Crystal record: Na2CAs2 (I4/mmm)

This crystal was derived from K2CN2 (I4/mmm; itself a constructed crystal) by replacing N by As, then replacing K by Na.

How was it computed?
We optimised the atoms and lattice with plane-wave PBEsol in VASP, keeping the symmetry. We then ran the hybrid HSE06 (VASP) on the result. For comparison we relaxed it with the machine-learned potential PET-MAD-S 1.6.

Computing times, on virtual CPUs of a shared Intel Xeon server
Method | k-points | One run
PBEsol (VASP) | 5×5×5 | 33 s on 1 CPU
SCAN0 (VASP) | 3×3×3 | 2 min on 1 CPU
HSE06 (VASP) | 3×3×3 | 1.7 min on 1 CPU
HSE06+BSE (VASP) | 6×6×6 | 14 min on 16 CPUs
PET-MAD-S 1.6 | n/a | under 1 s on 1 CPU
One run is the wall time to compute the 5-atom cell from scratch, at fixed geometry with those k-points, plus any analysis of its bands, orbitals and charges, which differs between methods. The time of a method with +BSE in its name includes its semilocal bands and screening, but not the run whose gap it borrows.

A machine-learned potential finds that this structure, once disturbed, distorts and gains at least 64 meV per atom. The formation energy's elemental references include diamond-cubic C. Optical values are for the mean permittivity over polarisations, from direct transitions, broadened by 0.1 eV or more, and lack excitons, local fields and phonons. They have a k-mesh of their own (12×12×12), which can leave them a few per cent off. For HSE06 they come from the transitions of PBEsol, all moved by the difference between the direct gaps, which can jump by a few tenths of an eV where that gap changes its k-point or its bands. The onset of absorption is not the band gap. In tests on known crystals, it was typically 23% too low in PBEsol and 8% too low in r2SCAN, but 9% too high with the hybrid HSE06.

Where are the atoms?
Tetragonal, I4/mmm (No. 139), with a = 5.910 Å, c = 8.882 Å
C 2a (0, 0, 0)
As 4e (0, 0, 0.200)
Na 4d (0, 1/2, 1/4)

What does the calculation predict?
Property | Method and value
Band gap (eV) | PBEsol gives 0.84, HSE06 gives 1.38
Formation energy (eV/atom) | PBEsol gives 0.292, PET-MAD-S 1.6 gives 0.143
Volume per atom (Å³) | PBEsol gives 31.02, PET-MAD-S 1.6 gives 32.54
Onset of strong absorption (10 per μm), in eV | PBEsol gives 1.03, HSE06 gives 1.47

In PBEsol the gap is direct; the valence edge is mainly As p; the conduction edge is mainly C p. SCAN0 typically makes a semiconductor's gap 0.7 eV too wide. The hybrid SCAN0 in the program VASP disagrees on the band gap, giving 2.19 eV. Local-orbital PBEsol+D3(BJ) in the program SIESTA has no result, as it relaxes the crystal to another structure. r2SCAN in the program VASP has no result, as it relaxes the crystal to another structure. Excitons were added by the Bethe-Salpeter equation (HSE06+BSE, in VASP), on r2SCAN bands moved rigidly to the gap of HSE06. In tests, such excitons' binding energies lay 10 to 90% above those of published calculations. The ions are held still. In a polar crystal their screening weakens the real binding, at times severalfold if it is well under 1 eV. In HSE06+BSE, the lowest direct exciton's binding energy is 0.44 eV. The binding energy counts from the smallest direct gap, and that exciton is dark or weak.

What is known of its stability?
At 0 K, PBEsol finds it unstable against strain. In PBEsol it is unstable against its elements.